Relaxed point defects in SbVO5 (C2/c)

Each is one defect in a periodic cell, named by the atoms that it adds and removes. Nearby atoms may have rearranged, and its site needn't be the most stable one. Unless it was free, the lattice is the bulk crystal's, which may come from another functional.

One O vacancy (O49Sb10V10), relaxed in r2SCAN+U:
69
Lattice="-6.5543 -4.317 6.4966 -7.6229 -4.317 -6.695 -4.613 -12.951 -13.2412" pbc="T T T"
O -12.032 -16.901 -17.258
O -9.979 -15.445 -15.91
V -14.513 -18.692 -15.022
V -10.945 -14.376 -15.013
O -11.953 -15.416 -14.116
O -13.551 -17.748 -13.96
O -10.003 -13.426 -13.938
Sb -11.725 -17.252 -13.349
Sb -8.187 -12.961 -13.279
O -6.354 -12.568 -12.654
O -7.972 -14.815 -12.556
O -12.468 -16.577 -11.703
O -8.937 -12.317 -11.621
V -5.373 -11.624 -11.612
O -15.016 -16.783 -10.687
O -9.877 -14.841 -10.664
O -11.513 -12.553 -10.672
O -6.336 -10.564 -10.702
Sb -13.199 -17.252 -10.048
Sb -9.705 -12.978 -9.973
O -4.212 -9.066 -9.405
O -12.98 -15.409 -9.287
O -7.874 -13.384 -9.315
O -9.514 -11.128 -9.242
O -13.977 -17.941 -8.428
V -13.987 -14.36 -8.4
O -6.814 -9.269 -8.412
O -10.498 -13.578 -8.319
V -10.45 -10.057 -8.317
O -14.96 -15.422 -7.494
O -7.783 -6.809 -7.513
O -9.426 -9.054 -7.384
O -13.089 -13.368 -7.323
O -11.392 -11.048 -7.285
Sb -7.586 -8.651 -6.755
Sb -11.224 -12.97 -6.639
O -7.409 -10.512 -6.055
O -5.767 -8.207 -6.094
O -10.961 -14.896 -6.033
O -9.347 -12.55 -6.008
O -3.836 -6.193 -5.929
V -8.349 -11.538 -5.066
O -8.337 -7.976 -5.103
V -4.819 -7.252 -5.029
O -4.827 -3.695 -5.019
O -14.479 -12.521 -4.228
O -9.343 -10.477 -4.185
O -10.949 -8.225 -4.107
O -5.79 -6.213 -4.103
Sb -12.624 -12.972 -3.583
Sb -9.111 -8.627 -3.458
Sb -5.594 -4.356 -3.378
O -12.424 -11.059 -2.939
O -7.298 -9.094 -2.791
O -8.94 -6.768 -2.744
O -3.789 -4.805 -2.687
V -13.38 -10.062 -1.925
O -9.86 -9.309 -1.816
O -6.358 -5.004 -1.733
O -10.87 -6.808 -0.888
O -12.428 -9.136 -0.843
Sb -10.623 -8.663 -0.17
O -8.811 -8.157 0.449
O -5.288 -3.849 0.541
O -6.855 -6.149 0.622
V -7.852 -7.204 1.506
V -4.317 -2.918 1.602
O -8.79 -6.159 2.466
O -6.746 -4.734 3.807
